Relaxed surfaces of V5Pt (C2/m)

Miller indices refer to the conventional cell with roughly a = 9.4 Å, b = 3.1 Å, c = 6.0 Å, beta = 108.4°. A slab's termination, or an adsorbate's site, needn't be the most stable one. Unless it was free, the lattice is the bulk crystal's, which may come from another functional.

A (001) slab (2 Pt and 10 V atoms), relaxed in RPBE with the first 4 atoms held:
12
Lattice="3.1001 0 0 -1.5501 4.7521 0 0 0 24.9601" pbc="T T F"
V 0 2.854 11.018
V 1.55 1.017 11.991
Pt 1.55 3.801 12.969
V 0 1.832 13.946
Pt 0 0.86 7.467
V 0 3.634 8.245
V 1.55 1.881 9.219
V 1.55 4.709 10.15
V 1.55 0.001 14.951
V 1.55 2.816 15.801
V 0 0.832 16.771
V 0 3.633 17.487

A (001) slab with H added as an adsorbate (1 H, 4 Pt and 20 V atoms), relaxed in RPBE with the first 16 atoms held:
25
Lattice="1.5501 4.7521 0 -6.2002 0 0 0 0 24.9601" pbc="T T F"
Pt -3.1 0.86 6.217
Pt 0 0.86 6.217
V -3.1 3.634 6.995
V 0 3.634 6.995
V -4.65 1.881 7.969
V -1.55 1.881 7.969
V -4.65 4.709 8.9
V -1.55 4.709 8.9
V -3.1 2.854 9.768
V 0 2.854 9.768
V -4.65 1.017 10.741
V -1.55 1.017 10.741
Pt -4.65 3.801 11.719
Pt -1.55 3.801 11.719
V -3.1 1.832 12.696
V 0 1.832 12.696
V -4.652 0.002 13.7
V 0.003 4.747 13.695
V -1.547 2.788 14.527
V -4.65 2.815 14.556
V -3.086 0.834 15.516
V -0.009 0.835 15.55
V -3.111 3.699 16.255
V 0.012 3.693 16.269
H -4.65 4.529 17.13

A (001) slab with H added as an adsorbate (1 H, 4 Pt and 20 V atoms), relaxed in RPBE with the first 16 atoms held:
25
Lattice="1.5501 4.7521 0 -6.2002 0 0 0 0 24.9601" pbc="T T F"
Pt -3.1 0.86 6.217
Pt 0 0.86 6.217
V -3.1 3.634 6.995
V 0 3.634 6.995
V -4.65 1.881 7.969
V -1.55 1.881 7.969
V -4.65 4.709 8.9
V -1.55 4.709 8.9
V -3.1 2.854 9.768
V 0 2.854 9.768
V -4.65 1.017 10.741
V -1.55 1.017 10.741
Pt -4.65 3.801 11.719
Pt -1.55 3.801 11.719
V -3.1 1.832 12.696
V 0 1.832 12.696
V -4.645 0.019 13.686
V -1.557 0.01 13.711
V -1.561 2.816 14.525
V -4.64 2.853 14.536
V -3.109 0.849 15.49
V 0.014 0.903 15.626
V -3.095 3.674 16.212
V -0.009 3.498 16.253
H 0.011 1.881 17.161

A (001) slab with H added as an adsorbate (1 H, 4 Pt and 20 V atoms), relaxed in RPBE with the first 16 atoms held:
25
Lattice="1.5501 4.7521 0 -6.2002 0 0 0 0 24.9601" pbc="T T F"
V -3.1 3.633 6.223
V 0 3.633 6.223
V -3.1 0.832 6.939
V 0 0.832 6.939
V -4.65 2.816 7.909
V -1.55 2.816 7.909
V -4.65 0.001 8.759
V -1.55 0.001 8.759
V -3.1 1.832 9.764
V 0 1.832 9.764
Pt -4.65 3.801 10.741
Pt -1.55 3.801 10.741
V -4.65 1.017 11.719
V -1.55 1.017 11.719
V -3.1 2.854 12.692
V 0 2.854 12.692
V -4.652 4.712 13.572
V -1.552 4.724 13.562
V -4.651 1.88 14.488
V -1.553 1.889 14.48
V -3.152 3.737 15.393
V 0.045 3.64 15.546
Pt -3.09 0.879 16.226
Pt -0.027 1.011 16.304
H -0.004 2.403 17.256

A (001) slab with OH added as an adsorbate (1 H, 1 O, 4 Pt and 20 V atoms), relaxed in RPBE with the first 16 atoms held:
26
Lattice="1.5501 4.7521 0 -6.2002 0 0 0 0 24.9601" pbc="T T F"
Pt -3.1 0.86 6.217
Pt 0 0.86 6.217
V -3.1 3.634 6.995
V 0 3.634 6.995
V -4.65 1.881 7.969
V -1.55 1.881 7.969
V -4.65 4.709 8.9
V -1.55 4.709 8.9
V -3.1 2.854 9.768
V 0 2.854 9.768
V -4.65 1.017 10.741
V -1.55 1.017 10.741
Pt -4.65 3.801 11.719
Pt -1.55 3.801 11.719
V -3.1 1.832 12.696
V 0 1.832 12.696
V 0.002 4.742 13.69
V -3.101 4.751 13.7
V -1.542 2.787 14.517
V -4.655 2.824 14.559
V -3.089 0.848 15.487
V -0.01 0.899 15.511
V -3.059 3.742 16.299
V -0.03 3.733 16.306
O -4.651 4.478 17.417
H -0.006 0.276 18.216

A (001) slab with OH added as an adsorbate (1 H, 1 O, 4 Pt and 20 V atoms), relaxed in RPBE with the first 16 atoms held:
26
Lattice="1.5501 4.7521 0 -6.2002 0 0 0 0 24.9601" pbc="T T F"
Pt -3.1 0.86 6.217
Pt 0 0.86 6.217
V -3.1 3.634 6.995
V 0 3.634 6.995
V -4.65 1.881 7.969
V -1.55 1.881 7.969
V -4.65 4.709 8.9
V -1.55 4.709 8.9
V -3.1 2.854 9.768
V 0 2.854 9.768
V -4.65 1.017 10.741
V -1.55 1.017 10.741
Pt -4.65 3.801 11.719
Pt -1.55 3.801 11.719
V -3.1 1.832 12.696
V 0 1.832 12.696
V -0.014 4.749 13.697
V -3.087 4.751 13.693
V -4.642 2.849 14.535
V -1.558 2.82 14.558
V -0.01 0.919 15.437
V -3.087 0.884 15.48
V -3.255 3.739 16.337
V 0.163 3.733 16.342
O -4.646 3.541 17.803
H -4.641 2.659 18.225

A (001) slab with OH added as an adsorbate (1 H, 1 O, 4 Pt and 20 V atoms), relaxed in RPBE with the first 16 atoms held:
26
Lattice="1.5501 4.7521 0 -6.2002 0 0 0 0 24.9601" pbc="T T F"
Pt -3.1 0.86 6.217
Pt 0 0.86 6.217
V -3.1 3.634 6.995
V 0 3.634 6.995
V -4.65 1.881 7.969
V -1.55 1.881 7.969
V -4.65 4.709 8.9
V -1.55 4.709 8.9
V -3.1 2.854 9.768
V 0 2.854 9.768
V -4.65 1.017 10.741
V -1.55 1.017 10.741
Pt -4.65 3.801 11.719
Pt -1.55 3.801 11.719
V -3.1 1.832 12.696
V 0 1.832 12.696
V -4.655 0.001 13.685
V -1.545 0.006 13.696
V -1.573 2.832 14.545
V -4.622 2.837 14.55
V -3.067 0.885 15.467
V -0.034 0.912 15.498
V -3.103 3.701 16.208
V 0.013 3.763 16.422
O 0.071 3.633 18.244
H 0.105 4.343 18.903

A (110) slab (3 Pt and 15 V atoms), relaxed in RPBE:
18
Lattice="4.9985 0 0 -1.8087 5.7192 0 0 0 22.3685" pbc="T T F"
V 1.7 1.995 7.527
V 0.445 4.952 7.47
Pt -0.799 2.858 8.183
V 0.095 0.04 8.304
V 2.759 0.818 9.239
V 1.802 3.77 9.203
V 0.502 1.689 10.214
V -0.491 4.603 10.195
Pt 3.133 2.556 11.184
V 2.229 5.415 11.184
V 1.758 0.508 12.174
V 0.765 3.423 12.154
V 3.507 4.293 13.13
V 4.464 1.341 13.165
V 1.172 5.071 14.064
Pt 2.066 2.253 14.186
V -0.433 3.117 14.842
V 0.822 0.159 14.898

A (110) slab with H added as an adsorbate (1 H, 3 Pt and 15 V atoms), relaxed in RPBE with the first 10 atoms held:
19
Lattice="4.9985 0 0 -1.8087 5.7192 0 0 0 22.3685" pbc="T T F"
V 0.445 4.952 6.22
V 1.7 1.995 6.277
Pt -0.799 2.858 6.933
V 0.095 0.04 7.054
V 2.759 0.818 7.989
V 1.802 3.77 7.953
V -0.491 4.603 8.945
V 0.502 1.689 8.964
Pt 3.133 2.556 9.934
V 2.229 5.415 9.934
V 1.759 0.491 10.924
V 0.763 3.419 10.915
V 4.453 1.328 11.874
V 3.511 4.295 11.899
V 1.193 5.06 12.848
Pt 2.081 2.237 12.906
V -0.477 3.078 13.623
V 0.847 0.214 13.683
H 0.184 4.671 14.468

A (110) slab with H added as an adsorbate (1 H, 3 Pt and 15 V atoms), relaxed in RPBE with the first 10 atoms held:
19
Lattice="4.9985 0 0 -1.8087 5.7192 0 0 0 22.3685" pbc="T T F"
V 0.445 4.952 6.22
V 1.7 1.995 6.277
Pt -0.799 2.858 6.933
V 0.095 0.04 7.054
V 2.759 0.818 7.989
V 1.802 3.77 7.953
V -0.491 4.603 8.945
V 0.502 1.689 8.964
Pt 3.133 2.556 9.934
V 2.229 5.415 9.934
V 1.746 0.508 10.921
V 0.766 3.417 10.899
V 4.455 1.32 11.878
V 3.546 4.291 11.897
V 1.237 5.08 12.792
Pt 2.07 2.255 12.902
V -0.348 3.169 13.645
V 0.89 0.135 13.694
H -0.742 4.478 14.874

A (110) slab with OH added as an adsorbate (1 H, 1 O, 3 Pt and 15 V atoms), relaxed in RPBE with the first 10 atoms held:
20
Lattice="4.9985 0 0 -1.8087 5.7192 0 0 0 22.3685" pbc="T T F"
V 0.445 4.952 6.22
V 1.7 1.995 6.277
Pt -0.799 2.858 6.933
V 0.095 0.04 7.054
V 2.759 0.818 7.989
V 1.802 3.77 7.953
V -0.491 4.603 8.945
V 0.502 1.689 8.964
Pt 3.133 2.556 9.934
V 2.229 5.415 9.934
V 1.739 0.507 10.917
V 0.776 3.422 10.894
V 4.474 1.348 11.906
V 3.557 4.297 11.878
V 1.237 5.103 12.746
Pt 2.08 2.246 12.909
V 0.875 0.101 13.733
V -0.266 3.215 13.684
O -0.954 4.415 15.162
H 3.148 4.153 15.449

A (110) slab with OH added as an adsorbate (1 H, 1 O, 3 Pt and 15 V atoms), relaxed in RPBE with the first 10 atoms held:
20
Lattice="4.9985 0 0 -1.8087 5.7192 0 0 0 22.3685" pbc="T T F"
V 0.445 4.952 6.22
V 1.7 1.995 6.277
Pt -0.799 2.858 6.933
V 0.095 0.04 7.054
V 2.759 0.818 7.989
V 1.802 3.77 7.953
V -0.491 4.603 8.945
V 0.502 1.689 8.964
Pt 3.133 2.556 9.934
V 2.229 5.415 9.934
V 1.748 0.49 10.915
V 0.766 3.422 10.921
V 4.441 1.319 11.849
V 3.516 4.301 11.911
V 1.202 5.081 12.831
Pt 2.09 2.225 12.887
V -0.433 3.036 13.644
V 0.782 0.243 13.696
O 0.063 4.654 14.805
H 0.669 4.758 15.554

A (110) slab with OH added as an adsorbate (1 H, 1 O, 3 Pt and 15 V atoms), relaxed in RPBE with the first 10 atoms held:
20
Lattice="4.9985 0 0 -1.8087 5.7192 0 0 0 22.3685" pbc="T T F"
V 0.445 4.952 6.22
V 1.7 1.995 6.277
Pt -0.799 2.858 6.933
V 0.095 0.04 7.054
V 2.759 0.818 7.989
V 1.802 3.77 7.953
V -0.491 4.603 8.945
V 0.502 1.689 8.964
Pt 3.133 2.556 9.934
V 2.229 5.415 9.934
V 1.76 0.491 10.925
V 0.762 3.451 10.912
V 4.495 1.364 11.909
V 3.519 4.33 11.876
Pt 2.148 2.271 12.828
V 1.196 5.064 12.796
V 0.702 0.29 13.728
V -0.36 2.979 13.702
O 0.072 1.594 15.151
H 0.813 1.89 15.713

A (001) slab (3 Pt and 15 V atoms), relaxed in r2SCAN with the first 8 atoms held:
18
Lattice="3.0564 0 0 -1.5282 4.6967 0 0 0 30.4492" pbc="T T F"
V 1.528 1.004 11.935
Pt 1.528 3.756 12.897
V 0 1.811 13.86
V 0 4.688 14.822
V 1.528 2.815 15.706
V 0 0.942 16.59
V 0 3.819 17.552
Pt 1.528 1.874 18.515
Pt 0 0.83 7.485
V 0 3.565 8.199
V 1.528 1.87 9.195
V 1.528 4.673 10.122
V 0 2.845 10.958
V 1.528 4.616 19.443
V 0 2.804 20.471
V 1.528 0.875 21.29
V 1.528 3.607 22.262
V 0 1.658 22.956

A (001) slab (6 Pt and 30 V atoms), relaxed in r2SCAN:
36
Lattice="4.9391 0 0 1.8914 5.8129 0 0 0 31.4119" pbc="T T F"
Pt 2.832 5.476 7.466
V 4.592 1.729 8.37
V 5.505 4.621 8.35
V 2.336 0.911 9.139
V 3.255 3.697 9.146
V 0.007 0 10.114
V 0.975 2.906 10.106
V 4.583 4.949 10.939
V 3.647 2.02 10.984
V 1.434 1.137 11.949
V 2.394 4.052 11.947
Pt 4.048 0.274 12.896
Pt 5.005 3.211 12.892
V 2.675 2.346 13.857
V 3.615 5.252 13.857
V 5.399 1.461 14.813
V 6.351 4.36 14.825
V 3.147 0.582 15.702
V 4.097 3.489 15.71
V 1.845 2.611 16.599
V 2.785 5.524 16.587
V 4.569 1.725 17.555
V 5.521 4.632 17.555
Pt 2.24 0.86 18.52
Pt 3.197 3.797 18.516
V 4.85 0.019 19.465
V 5.811 2.934 19.463
V 3.598 2.051 20.427
V 4.553 4.935 20.472
V 1.33 1.166 21.306
V 2.299 4.071 21.298
V 3.99 0.374 22.266
V 4.909 3.16 22.273
V 2.652 2.342 23.042
V 3.631 5.263 23.062
Pt 6.304 4.408 23.946

A (100) slab (4 Pt and 20 V atoms), relaxed in r2SCAN with the first 12 atoms held:
24
Lattice="3.0564 0 0 0 5.9242 0 0 0 30.8784" pbc="T T F"
V 1.528 1.492 11.733
Pt 1.528 4.454 11.733
V 0 2.925 13.229
V 0 0.061 13.272
V 1.528 4.416 14.648
V 1.528 1.551 14.692
Pt 0 0.022 16.187
V 0 2.984 16.187
V 1.528 1.553 17.725
V 1.528 4.417 17.682
V 0 3.043 19.145
V 0 5.908 19.102
Pt 0 2.981 7.403
V 0 5.885 7.485
V 1.528 1.412 8.722
V 1.528 4.494 8.783
V 0 0.051 10.244
V 0 2.893 10.219
Pt 1.528 1.505 20.614
V 1.528 4.485 20.626
V 0 3.027 22.193
V 0 5.922 22.171
V 1.528 4.467 23.437
V 1.528 1.504 23.472

A (201) slab (5 Pt and 25 V atoms), relaxed in r2SCAN with the first 12 atoms held:
30
Lattice="3.0564 0 0 -1.5282 8.6506 0 0 0 29.2651" pbc="T T F"
Pt 1.528 1.032 11.855
V 0 3.137 12.386
V 1.528 5.145 12.836
V 0 7.144 13.38
V 0 0.492 13.924
V 1.528 2.5 14.374
Pt 0 4.604 14.905
V 1.528 6.708 15.435
V 1.528 0.066 15.885
V 0 2.065 16.429
V 1.528 4.064 16.974
V 0 6.072 17.424
V 1.528 8.597 7.593
V 1.528 1.971 7.866
V 0 3.949 8.331
Pt 1.528 6.08 8.811
V 0 8.179 9.358
V 0 1.589 9.777
V 1.528 3.554 10.331
V 0 5.565 10.831
V 1.528 7.571 11.363
Pt 1.528 8.175 17.939
V 1.528 1.61 18.509
V 0 3.632 18.966
V 1.528 5.676 19.449
V 0 7.655 20.025
V 0 1.076 20.508
Pt 1.528 3.187 20.945
V 0 5.278 21.479
V 1.528 7.197 21.819

A (20-1) slab (4 Pt and 20 V atoms), relaxed in r2SCAN with the first 12 atoms held:
24
Lattice="3.0564 0 0 1.5282 6.2831 0 0 0 29.3559" pbc="T T F"
Pt 3.056 2.089 11.508
V 1.528 4.228 11.536
V 3.056 6.234 11.479
V 1.528 6.279 13.537
V 3.056 4.179 13.607
V 1.528 2.079 13.678
V 3.056 2.124 15.735
V 1.528 4.13 15.678
Pt 3.056 6.268 15.707
V 3.056 4.175 17.736
V 1.528 2.075 17.806
V 1.528 6.258 17.877
V 3.056 2.043 7.337
V 1.528 0.038 7.379
Pt 1.528 4.205 7.429
V 1.528 2.069 9.321
V 3.056 0.035 9.408
V 3.056 4.19 9.459
V 1.528 0.012 19.935
V 3.056 2.043 19.896
Pt 1.528 4.16 19.904
V 1.528 2.093 21.91
V 1.528 6.254 21.894
V 3.056 4.141 22.05

A (110) slab (5 Pt and 25 V atoms), relaxed in r2SCAN:
30
Lattice="4.9391 0 0 -1.7896 5.6474 0 0 0 28.0441" pbc="T T F"
V 1.711 1.979 7.526
V 0.435 4.896 7.473
Pt -0.775 2.823 8.165
V 0.109 0.038 8.285
V 2.736 0.813 9.217
V 1.798 3.716 9.19
V 0.483 1.671 10.168
V -0.494 4.533 10.156
Pt 3.087 2.516 11.19
V 2.213 5.35 11.15
V 1.728 0.478 12.093
V 0.763 3.393 12.065
V 4.476 1.346 13.088
V 3.51 4.261 13.065
Pt 2.153 2.224 14.022
V 1.258 5.048 14.022
V 0.795 0.188 14.98
V -0.17 3.103 14.956
V 3.543 1.056 15.979
V 2.578 3.971 15.951
Pt 1.219 1.932 16.854
V 0.303 4.746 16.894
V 3.823 2.778 17.876
V 3.01 5.563 17.888
V 1.57 3.636 18.827
V 2.508 0.732 18.854
V -0.743 4.411 19.76
Pt 0.141 1.626 19.879
V 2.594 2.47 20.518
V 2.081 5.201 20.571

A (310) slab (5 Pt and 25 V atoms), relaxed in r2SCAN:
30
Lattice="5.9242 0 0 1.492 6.3916 0 0 0 23.1558" pbc="T T F"
V 2.901 4.183 7.309
V 6.02 4.211 7.325
Pt 4.443 2.021 7.416
V 4.456 6.248 7.402
V 1.51 6.269 7.365
V 1.517 2.041 7.505
V 1.499 4.219 9.447
Pt 4.442 4.209 9.446
V 2.926 6.325 9.428
V 5.981 6.339 9.418
V 2.917 2.04 9.478
V 5.995 2.085 9.455
V 4.496 2.164 11.513
V 0 0 11.578
Pt 2.962 0 11.578
V 1.431 2.138 11.566
V 2.92 4.228 11.643
V 5.985 4.253 11.59
V 1.436 0.052 13.738
V 4.49 0.067 13.728
Pt 2.975 2.183 13.71
V 5.917 2.172 13.709
V 1.421 4.307 13.701
V 4.499 4.352 13.678
Pt 2.973 4.371 15.74
V 5.899 4.351 15.651
V 2.961 0.143 15.754
V 5.906 0.122 15.791
V 1.396 2.181 15.831
V 4.515 2.208 15.846

A (11-2) slab (5 Pt and 25 V atoms), relaxed in r2SCAN:
30
Lattice="4.9391 0 0 1.2581 7.6755 0 0 0 23.1421" pbc="T T F"
V 3.518 6.445 7.269
V 2.742 1.274 7.372
V 0.466 2.548 7.44
Pt 3.108 3.837 7.396
V 5.662 5.175 7.364
V 6.156 7.668 7.432
V 1.327 0.731 9.407
V 4.765 7.102 9.411
V 4.011 1.958 9.45
V 1.73 3.228 9.451
V 4.472 4.561 9.451
Pt 2.149 5.833 9.46
V 2.561 1.411 11.523
V 5.303 2.723 11.528
Pt 4.888 0.124 11.571
V 3.048 3.961 11.571
V 5.732 5.199 11.614
V 3.535 6.512 11.619
V 1.33 0.821 13.731
Pt 3.947 2.089 13.682
V 1.623 3.362 13.691
V 4.365 4.694 13.691
V 2.084 5.964 13.692
V 4.769 7.192 13.735
V 4.878 0.254 15.71
Pt 2.987 4.086 15.746
V 5.629 5.375 15.702
V 5.373 2.747 15.778
V 3.353 6.649 15.77
V 2.577 1.478 15.873

A (11-1) slab (10 Pt and 50 V atoms), relaxed in r2SCAN:
60
Lattice="6.4662 0 0 3.0996 9.2868 0 0 0 27.9883" pbc="T T F"
V 3.061 9.091 7.618
V 6.764 2.331 7.852
V 5.064 7.213 7.941
V 2.341 0.312 8.234
V 7.184 4.954 8.39
Pt 7.501 7.526 8.508
Pt 2.705 2.867 8.675
V 3.095 5.519 9.032
V 4.8 0.906 9.086
V 5.193 3.391 9.394
V 3.46 8.027 9.577
V 0.694 1.251 9.967
V 5.485 5.942 9.979
V 7.51 3.8 10.395
V 5.876 8.451 10.388
V 7.916 6.317 10.849
V 3.143 1.651 10.883
Pt 3.494 4.262 11.309
Pt 8.278 8.914 11.408
V 5.502 2.226 11.728
V 3.833 6.849 11.743
V 1.165 0.047 12.195
V 5.916 4.692 12.175
V 1.454 2.555 12.633
V 6.235 7.193 12.664
V 3.442 0.42 13.127
V 1.762 5.056 13.101
V 3.837 2.903 13.578
V 8.631 7.521 13.596
Pt 5.881 0.848 13.994
Pt 4.197 5.491 13.994
V 6.23 3.461 14.392
V 4.558 8.08 14.41
V 1.853 1.275 14.861
V 6.633 5.927 14.887
V 2.16 3.789 15.324
V 6.941 8.428 15.355
V 4.13 1.648 15.793
V 2.479 6.29 15.813
V 4.562 4.134 16.245
V 9.359 8.756 16.26
Pt 6.583 2.068 16.58
Pt 4.901 6.72 16.68
V 2.152 0.044 17.105
V 6.945 4.665 17.139
V 2.519 2.532 17.6
V 7.351 7.182 17.594
V 4.602 0.445 18.022
V 2.91 5.04 18.009
V 4.935 2.956 18.411
V 3.202 7.592 18.594
V 0.495 0.789 18.902
V 5.299 5.463 18.956
Pt 5.69 8.116 19.313
Pt 7.36 3.456 19.48
V 7.677 6.028 19.599
V 2.954 1.383 19.755
V 3.331 3.77 20.047
V 8.097 8.651 20.136
V 5.334 1.891 20.371

A (010) slab (7 Pt and 35 V atoms), relaxed in r2SCAN:
42
Lattice="5.9242 0 0 -2.9401 8.9069 0 0 0 23.7293" pbc="T T F"
V 0 0 7.336
Pt 2.962 0 7.251
V 2.859 2.639 7.382
V 0.141 2.869 7.443
V 2.843 6.038 7.443
V 0.125 6.268 7.382
Pt -1.47 4.453 8.636
V 1.458 1.464 8.806
V 4.488 1.506 8.786
V 1.492 4.453 8.802
V -1.503 7.401 8.786
V 1.526 7.443 8.806
V 0 0 10.346
V 2.951 2.925 10.327
V 0.058 2.998 10.327
V 2.926 5.909 10.327
V 0.033 5.982 10.327
Pt 2.962 0 10.418
V 1.44 1.53 11.865
V 4.509 1.556 11.865
Pt -1.47 4.453 11.865
V 1.492 4.453 11.865
V -1.525 7.351 11.865
V 1.544 7.377 11.865
Pt 2.962 0 13.311
V 0 0 13.383
V 2.951 2.925 13.402
V 0.058 2.998 13.402
V 2.926 5.909 13.402
V 0.033 5.982 13.402
V 1.458 1.464 14.924
V 4.488 1.506 14.943
V 1.492 4.453 14.928
V -1.503 7.401 14.943
V 1.526 7.443 14.924
Pt -1.47 4.453 15.093
V 2.859 2.639 16.347
V 0.141 2.869 16.286
V 2.843 6.038 16.286
V 0.125 6.268 16.347
V 0 0 16.393
Pt 2.962 0 16.479

A (40-1) slab (5 Pt and 25 V atoms), relaxed in r2SCAN with the first 12 atoms held:
30
Lattice="3.0564 0 0 1.5282 11.2732 0 0 0 25.8141" pbc="T T F"
V 1.528 0.726 10.713
V 3.056 5.442 11.113
V 1.528 10.159 11.513
V 1.528 3.52 11.961
Pt 3.056 8.163 12.283
V 3.056 1.534 12.605
V 1.528 6.168 13.053
V 3.056 10.885 13.453
V 3.056 4.328 13.853
V 1.528 8.962 14.301
Pt 1.528 2.333 14.623
V 3.056 6.976 14.946
V 3.056 3.734 7.429
Pt 1.528 8.627 7.757
V 1.528 1.952 7.937
V 3.056 6.588 8.398
V 3.056 0.014 8.829
V 1.528 4.697 9.172
V 3.056 9.405 9.595
Pt 3.056 2.712 9.986
V 1.528 7.344 10.24
V 3.056 0.347 15.42
V 1.528 5.017 15.801
V 3.056 9.727 16.229
V 3.056 3.104 16.645
Pt 1.528 7.712 16.924
V 1.528 1.032 17.352
V 3.056 5.685 17.684
V 1.528 10.449 17.929
V 1.528 3.828 18.326

A (111) slab (5 Pt and 25 V atoms), relaxed in r2SCAN with the first 12 atoms held:
30
Lattice="4.9391 0 0 -0.8439 6.6125 0 0 0 25.6998" pbc="T T F"
V 2.685 0.29 10.961
Pt 4.044 2.54 10.987
V 0.465 4.789 11.013
V 0.482 0.638 12.225
V 1.722 2.908 12.218
V 3.149 5.079 12.221
V 0.895 5.369 13.43
Pt 3.099 1.006 13.456
V 4.458 3.256 13.482
V 0.776 1.375 14.687
V 2.204 3.546 14.69
V 3.631 5.717 14.694
V 1.099 1.611 7.503
V 2.419 3.834 7.523
V 3.717 6.196 7.461
Pt 0.073 4.124 8.438
V 3.646 1.847 8.492
V 1.451 6.328 8.527
V 0.014 0.041 9.738
V 2.689 4.451 9.736
V 1.424 2.191 9.76
V -0.048 3.853 15.926
Pt 1.346 6.126 15.874
V 3.519 1.726 15.993
V 1.307 2.005 17.132
V 2.641 4.194 17.211
V 3.92 6.445 17.243
V 2.545 0.104 18.295
V 3.916 2.217 18.3
Pt 0.287 4.418 18.296

A (31-1) slab (5 Pt and 25 V atoms), relaxed in r2SCAN with the first 12 atoms held:
30
Lattice="6.4662 0 0 -3.128 5.7701 0 0 0 24.9566" pbc="T T F"
V -1.445 4.074 10.522
V 5.43 1.556 10.87
V 2.62 4.803 11.193
Pt 2.991 2.207 11.602
V 0.235 5.381 12.012
V 0.552 2.858 12.335
V 0.961 0.341 12.683
V -1.758 3.593 13.031
V 5.025 1.07 13.354
Pt 2.269 4.244 13.764
V 2.64 1.648 14.173
V -0.17 4.895 14.496
Pt 1.315 3.644 7.428
V 1.636 1.221 7.908
V -1.098 4.45 8.077
V -0.727 2.05 8.539
V 3.032 5.251 8.663
V 3.388 2.825 9.075
Pt 3.737 0.187 9.383
V 0.977 3.345 9.857
V 1.294 0.805 10.168
V 0.231 2.391 14.854
V -2.506 5.64 15.19
V 4.273 3.102 15.597
Pt 4.678 0.548 15.965
V 1.863 3.661 16.26
V 2.252 1.201 16.621
V -0.458 4.457 16.803
V -0.094 2.027 17.196
V 3.698 5.065 17.39
